Relaxed structures: P63/mmc LiNbO2(0001) on I4/mmm Ba2HfS4(001)

10 cells of LiNbO2(0001) on 3 of Ba2HfS4(001), with [01-10] along [010]; the film is strained by +2.0% and −1.9% in the plane and +0.1% along its normal. The learned potential PET-MAD placed the film on the substrate, for up to three pairs of terminations. DFT then relaxed up to 6 Å on each side of the interface, with the rest of the substrate held and the rest of the film rigid, and the same atoms of each slab alone.

The interface (18 Ba, 9 Hf, 40 Li, 40 Nb, 80 O and 36 S atoms), relaxed in r2SCAN+rVV10:
223
Lattice="4.9221 0 0 0 14.7663 0 0 0 56" pbc="T T F"
S 4.919 4.919 6.541
S 4.919 9.841 6.541
S 4.919 14.763 6.541
Ba 2.464 2.459 6.96
Ba 2.464 7.381 6.96
Ba 2.464 12.303 6.96
S 0.004 2.459 9.101
Hf 0.001 4.92 9.06
S 2.462 4.919 9.1
S 0.004 7.381 9.101
Hf 0.001 9.842 9.06
S 2.462 9.841 9.1
S 0.004 12.303 9.101
Hf 0.001 14.764 9.06
S 2.462 14.764 9.1
Ba 2.461 2.461 11.335
Ba 2.461 7.383 11.335
Ba 2.461 12.305 11.335
S 0 0 11.653
S 0 4.922 11.653
S 0 9.844 11.653
S 2.461 2.461 14.409
S 2.461 7.383 14.409
S 2.461 12.305 14.409
Ba 0 0 14.727
Ba 0 4.922 14.727
Ba 0 9.844 14.727
S 2.461 0 16.965
S 0 2.461 16.965
Hf 2.461 2.461 16.965
S 2.461 4.922 16.965
S 0 7.383 16.965
Hf 2.461 7.383 16.965
S 2.461 9.844 16.965
S 0 12.305 16.965
Hf 2.461 12.305 16.965
Ba 0 0 19.203
Ba 0 4.922 19.203
Ba 0 9.844 19.203
S 2.461 2.461 19.522
S 2.461 7.383 19.522
S 2.461 12.305 19.522
S 0 0 22.277
S 0 4.922 22.277
S 0 9.844 22.277
Ba 2.461 2.461 22.596
Ba 2.461 7.383 22.596
Ba 2.461 12.305 22.596
Hf 4.92 0.01 24.812
S 4.919 2.46 24.831
S 2.459 4.917 24.81
Hf 4.92 4.922 24.765
S 4.919 7.382 24.805
Hf 4.92 9.83 24.811
S 2.46 9.874 24.872
S 2.46 14.739 24.874
S 4.917 12.303 25.045
Ba 2.445 7.313 27.037
Ba 2.446 2.536 27.055
Ba 2.451 12.303 27.166
S 0.009 4.943 27.29
S 0.004 0.186 27.414
S 0.004 9.623 27.405
Li 4.892 1.769 29.421
Li 4.892 7.963 29.417
Li 4.857 4.873 29.494
Li 4.87 10.696 29.46
Li 4.873 13.822 29.458
O 4.057 3.363 30.403
O 4.056 6.376 30.41
O 1.55 7.827 30.449
O 4.059 12.255 30.369
O 4.05 0.44 30.469
O 1.55 1.913 30.45
O 1.547 4.869 30.477
O 4.05 9.298 30.466
O 1.548 10.784 30.467
O 1.549 13.722 30.465
Nb 3.205 1.915 31.735
Nb 3.202 4.87 31.718
Nb 3.205 7.824 31.735
Nb 3.203 10.778 31.73
Nb 3.204 13.728 31.731
Nb 0.764 0.437 31.774
Nb 0.759 3.39 31.753
Nb 0.759 6.349 31.753
Nb 0.764 9.303 31.773
Nb 0.758 12.253 31.753
O 4.024 0.437 33.072
O 1.577 1.92 33.077
O 4.023 3.396 33.054
O 1.575 4.869 33.068
O 4.023 6.343 33.055
O 1.577 7.82 33.076
O 4.024 9.303 33.071
O 1.577 10.783 33.077
O 4.022 12.253 33.055
O 1.577 13.722 33.078
Li 2.419 0.44 34.34
Li 4.864 1.918 34.335
Li 2.412 3.397 34.331
Li 4.861 4.871 34.327
Li 2.412 6.344 34.331
Li 4.863 7.823 34.334
Li 2.417 9.302 34.339
Li 4.863 10.777 34.334
Li 2.412 12.253 34.333
Li 4.863 13.73 34.335
O 0.79 0.439 35.613
O 3.251 1.916 35.613
O 0.79 3.393 35.613
O 3.251 4.869 35.613
O 0.79 6.346 35.613
O 3.251 7.822 35.613
O 0.79 9.299 35.613
O 3.251 10.776 35.613
O 0.79 12.252 35.613
O 3.251 13.729 35.613
Nb 4.065 0.438 36.938
Nb 1.604 1.915 36.938
Nb 4.065 3.392 36.938
Nb 1.604 4.868 36.938
Nb 4.065 6.345 36.938
Nb 1.604 7.822 36.938
Nb 4.065 9.298 36.938
Nb 1.604 10.775 36.938
Nb 4.065 12.251 36.938
Nb 1.604 13.728 36.938
O 0.79 0.437 38.262
O 3.251 1.914 38.262
O 0.79 3.391 38.262
O 3.251 4.867 38.262
O 0.79 6.344 38.262
O 3.251 7.821 38.262
O 0.79 9.297 38.262
O 3.251 10.774 38.262
O 0.79 12.25 38.262
O 3.251 13.727 38.262
Li 2.422 0.438 39.532
Li 4.883 1.915 39.532
Li 2.422 3.391 39.532
Li 4.883 4.868 39.532
Li 2.422 6.345 39.532
Li 4.883 7.821 39.532
Li 2.422 9.298 39.532
Li 4.883 10.775 39.532
Li 2.422 12.251 39.532
Li 4.883 13.728 39.532
O 4.054 0.437 40.804
O 1.593 1.913 40.804
O 4.054 3.39 40.804
O 1.593 4.867 40.804
O 4.054 6.343 40.804
O 1.593 7.82 40.804
O 4.054 9.297 40.804
O 1.593 10.773 40.804
O 4.054 12.25 40.804
O 1.593 13.727 40.804
Nb 0.78 0.436 42.127
Nb 3.241 1.913 42.127
Nb 0.78 3.389 42.127
Nb 3.241 4.866 42.127
Nb 0.78 6.343 42.127
Nb 3.241 7.819 42.127
Nb 0.78 9.296 42.127
Nb 3.241 10.773 42.127
Nb 0.78 12.249 42.127
Nb 3.241 13.726 42.127
O 4.054 0.438 43.45
O 1.593 1.914 43.45
O 4.054 3.391 43.45
O 1.593 4.867 43.45
O 4.054 6.344 43.45
O 1.593 7.821 43.45
O 4.054 9.297 43.45
O 1.593 10.774 43.45
O 4.054 12.251 43.45
O 1.593 13.727 43.45
Li 2.44 0.437 44.718
Li 4.889 1.915 44.721
Li 2.44 3.39 44.718
Li 4.889 4.868 44.721
Li 2.44 6.343 44.718
Li 4.889 7.822 44.721
Li 2.44 9.296 44.718
Li 4.889 10.775 44.721
Li 2.44 12.25 44.718
Li 4.889 13.728 44.721
O 0.787 0.442 45.957
O 3.274 1.918 45.987
O 0.787 3.395 45.957
O 3.274 4.872 45.987
O 0.787 6.348 45.957
O 3.274 7.825 45.987
O 0.787 9.301 45.957
O 3.274 10.778 45.987
O 0.787 12.255 45.957
O 3.274 13.732 45.987
Nb 4.088 0.44 47.322
Nb 1.603 1.915 47.273
Nb 4.088 3.393 47.322
Nb 1.603 4.869 47.273
Nb 4.088 6.346 47.322
Nb 1.603 7.822 47.273
Nb 4.088 9.3 47.322
Nb 1.603 10.775 47.273
Nb 4.088 12.253 47.322
Nb 1.603 13.729 47.273
O 0.818 0.438 48.581
O 0.818 3.391 48.581
O 0.818 6.345 48.581
O 0.818 9.298 48.581
O 0.818 12.251 48.581
O 3.235 1.915 48.651
O 3.235 4.869 48.651
O 3.235 7.822 48.651
O 3.235 10.775 48.651
O 3.235 13.729 48.651
Li 2.413 0.441 49.491
Li 2.413 3.394 49.491
Li 2.413 6.347 49.491
Li 2.413 9.301 49.491
Li 2.413 12.254 49.491

The strained slab of P63/mmc LiNbO2(0001) alone (40 Li, 40 Nb and 80 O atoms), relaxed in r2SCAN+rVV10:
160
Lattice="4.9221 0 0 0 14.7663 0 0 0 33.6" pbc="T T F"
Li 4.863 1.912 6.789
Li 4.863 4.866 6.789
Li 4.863 7.819 6.789
Li 4.863 10.772 6.789
Li 4.863 13.725 6.789
O 4.064 0.436 7.662
O 1.539 1.913 7.735
O 4.064 3.389 7.662
O 1.539 4.866 7.735
O 4.064 6.342 7.662
O 1.539 7.819 7.735
O 4.064 9.296 7.662
O 1.539 10.772 7.735
O 4.064 12.249 7.662
O 1.539 13.726 7.735
Nb 0.757 0.436 9.038
Nb 3.198 1.912 8.997
Nb 0.757 3.389 9.038
Nb 3.198 4.866 8.997
Nb 0.757 6.343 9.038
Nb 3.198 7.819 8.997
Nb 0.757 9.296 9.038
Nb 3.198 10.772 8.997
Nb 0.757 12.249 9.038
Nb 3.198 13.726 8.997
O 4.014 0.436 10.33
O 4.014 3.389 10.33
O 4.014 6.343 10.33
O 4.014 9.296 10.33
O 4.014 12.249 10.33
O 1.574 1.913 10.35
O 1.574 4.866 10.35
O 1.574 7.819 10.35
O 1.574 10.772 10.35
O 1.574 13.726 10.35
Li 2.407 0.437 11.617
Li 4.855 1.914 11.617
Li 2.407 3.39 11.617
Li 4.855 4.867 11.617
Li 2.407 6.344 11.617
Li 4.855 7.82 11.617
Li 2.407 9.297 11.617
Li 4.855 10.774 11.617
Li 2.407 12.25 11.617
Li 4.855 13.727 11.617
O 0.774 0.437 12.88
O 3.235 1.914 12.88
O 0.774 3.39 12.88
O 3.235 4.867 12.88
O 0.774 6.344 12.88
O 3.235 7.82 12.88
O 0.774 9.297 12.88
O 3.235 10.774 12.88
O 0.774 12.25 12.88
O 3.235 13.727 12.88
Nb 4.049 0.436 14.205
Nb 1.588 1.913 14.205
Nb 4.049 3.389 14.205
Nb 1.588 4.866 14.205
Nb 4.049 6.343 14.205
Nb 1.588 7.819 14.205
Nb 4.049 9.296 14.205
Nb 1.588 10.772 14.205
Nb 4.049 12.249 14.205
Nb 1.588 13.726 14.205
O 0.774 0.435 15.529
O 3.235 1.912 15.529
O 0.774 3.388 15.529
O 3.235 4.865 15.529
O 0.774 6.342 15.529
O 3.235 7.818 15.529
O 0.774 9.295 15.529
O 3.235 10.772 15.529
O 0.774 12.248 15.529
O 3.235 13.725 15.529
Li 2.406 0.436 16.799
Li 4.867 1.913 16.799
Li 2.406 3.389 16.799
Li 4.867 4.866 16.799
Li 2.406 6.342 16.799
Li 4.867 7.819 16.799
Li 2.406 9.296 16.799
Li 4.867 10.772 16.799
Li 2.406 12.249 16.799
Li 4.867 13.726 16.799
O 4.038 0.434 18.071
O 1.577 1.911 18.071
O 4.038 3.388 18.071
O 1.577 4.864 18.071
O 4.038 6.341 18.071
O 1.577 7.818 18.071
O 4.038 9.294 18.071
O 1.577 10.771 18.071
O 4.038 12.248 18.071
O 1.577 13.724 18.071
Nb 0.764 0.434 19.394
Nb 3.225 1.911 19.394
Nb 0.764 3.387 19.394
Nb 3.225 4.864 19.394
Nb 0.764 6.341 19.394
Nb 3.225 7.817 19.394
Nb 0.764 9.294 19.394
Nb 3.225 10.77 19.394
Nb 0.764 12.247 19.394
Nb 3.225 13.724 19.394
O 4.038 0.435 20.717
O 1.577 1.912 20.717
O 4.038 3.388 20.717
O 1.577 4.865 20.717
O 4.038 6.342 20.717
O 1.577 7.818 20.717
O 4.038 9.295 20.717
O 1.577 10.772 20.717
O 4.038 12.248 20.717
O 1.577 13.725 20.717
Li 2.424 0.434 21.985
Li 4.873 1.913 21.988
Li 2.424 3.388 21.985
Li 4.873 4.866 21.988
Li 2.424 6.341 21.985
Li 4.873 7.819 21.988
Li 2.424 9.294 21.985
Li 4.873 10.773 21.988
Li 2.424 12.247 21.985
Li 4.873 13.726 21.988
O 0.771 0.439 23.224
O 0.771 3.393 23.224
O 0.771 6.346 23.224
O 0.771 9.299 23.224
O 0.771 12.252 23.224
O 3.258 1.916 23.254
O 3.258 4.869 23.254
O 3.258 7.823 23.254
O 3.258 10.776 23.254
O 3.258 13.729 23.254
Nb 1.587 1.913 24.54
Nb 1.587 4.866 24.54
Nb 1.587 7.82 24.54
Nb 1.587 10.773 24.54
Nb 1.587 13.726 24.54
Nb 4.072 0.438 24.59
Nb 4.072 3.391 24.59
Nb 4.072 6.344 24.59
Nb 4.072 9.297 24.59
Nb 4.072 12.251 24.59
O 0.802 0.436 25.848
O 0.802 3.389 25.848
O 0.802 6.342 25.848
O 0.802 9.296 25.848
O 0.802 12.249 25.848
O 3.219 1.913 25.919
O 3.219 4.866 25.919
O 3.219 7.82 25.919
O 3.219 10.773 25.919
O 3.219 13.726 25.919
Li 2.397 0.439 26.758
Li 2.397 3.392 26.758
Li 2.397 6.345 26.758
Li 2.397 9.298 26.758
Li 2.397 12.252 26.758
